Relaxed point defects in Y2CoAl4Ge2 (I4/mmm)

Each is one defect in a periodic cell, named by the atoms that it adds and removes. Nearby atoms may have rearranged, and its site needn't be the most stable one. Unless it was free, the lattice is the bulk crystal's, which may come from another functional.

One Co vacancy (Al36Co8Ge18Y18), relaxed in r2SCAN:
80
Lattice="12.3419 0 0 -6.171 -6.171 9.7231 0 -24.6839 19.4462" pbc="T T T"
Co 4.086 0 0
Co 8.256 0 0
Ge 2.053 -2.053 3.164
Ge 6.171 -2.06 3.15
Ge 10.289 -2.053 3.164
Y 0 -4.133 3.598
Y 4.116 -4.116 3.578
Y 8.226 -4.116 3.578
Y 2.038 -6.171 6.125
Y 6.171 -6.171 6.116
Y 10.304 -6.171 6.125
Ge 0 -8.231 6.573
Ge 4.118 -8.224 6.559
Ge 8.224 -8.224 6.559
Al 6.171 -8.221 8.423
Al -4.121 -6.171 8.423
Al 4.121 -6.171 8.423
Al 0 -10.287 8.455
Al 4.11 -10.285 8.451
Al 8.232 -10.285 8.451
Al -2.057 -8.232 8.451
Al 2.057 -8.232 8.451
Al 0 -6.171 8.454
Co -2.058 -10.284 9.723
Co 2.058 -10.284 9.723
Co 6.171 -10.256 9.723
Al 2.055 -12.342 10.991
Al 6.171 -12.342 10.992
Al 10.287 -12.342 10.991
Al 0 -10.287 10.991
Al 4.11 -10.285 10.995
Al 8.232 -10.285 10.995
Al -2.057 -8.232 10.995
Al 2.057 -8.232 10.995
Al 6.171 -8.221 11.024
Ge 0 -12.342 12.874
Ge 4.111 -12.342 12.873
Ge 8.231 -12.342 12.873
Y -2.055 -14.397 13.301
Y 2.055 -14.397 13.301
Y 6.171 -14.38 13.321
Y 0 -16.475 15.848
Y 4.116 -16.458 15.868
Y 8.226 -16.458 15.868
Ge -2.06 -18.513 16.296
Ge 2.06 -18.513 16.296
Ge 6.171 -18.513 16.295
Al 0 -22.634 18.146
Al 4.114 -22.623 18.174
Al 8.228 -22.623 18.174
Al -2.061 -20.57 18.174
Al 2.061 -20.57 18.174
Al 6.171 -20.568 18.178
Al -4.116 -18.513 18.178
Al 0 -18.513 18.177
Al 4.116 -18.513 18.178
Co -4.113 -20.571 19.446
Co 0 -20.598 19.446
Co 4.113 -20.571 19.446
Al 2.05 -24.684 20.747
Al 6.171 -24.684 20.715
Al 10.292 -24.684 20.747
Al 0 -22.634 20.747
Al 4.114 -22.623 20.718
Al 8.228 -22.623 20.718
Al -2.061 -20.57 20.718
Al 2.061 -20.57 20.718
Al 6.171 -20.568 20.715
Ge -2.053 -22.63 22.61
Ge 2.053 -22.63 22.61
Ge 6.171 -22.624 22.596
Y -4.133 -24.684 23.045
Y 4.133 -24.684 23.045
Y 0 -24.684 23.053
Y -2.055 -26.739 25.591
Y 2.055 -26.739 25.591
Y 6.171 -26.722 25.571
Ge -4.118 -28.801 26.006
Ge 0 -28.795 26.019
Ge 4.118 -28.801 26.006
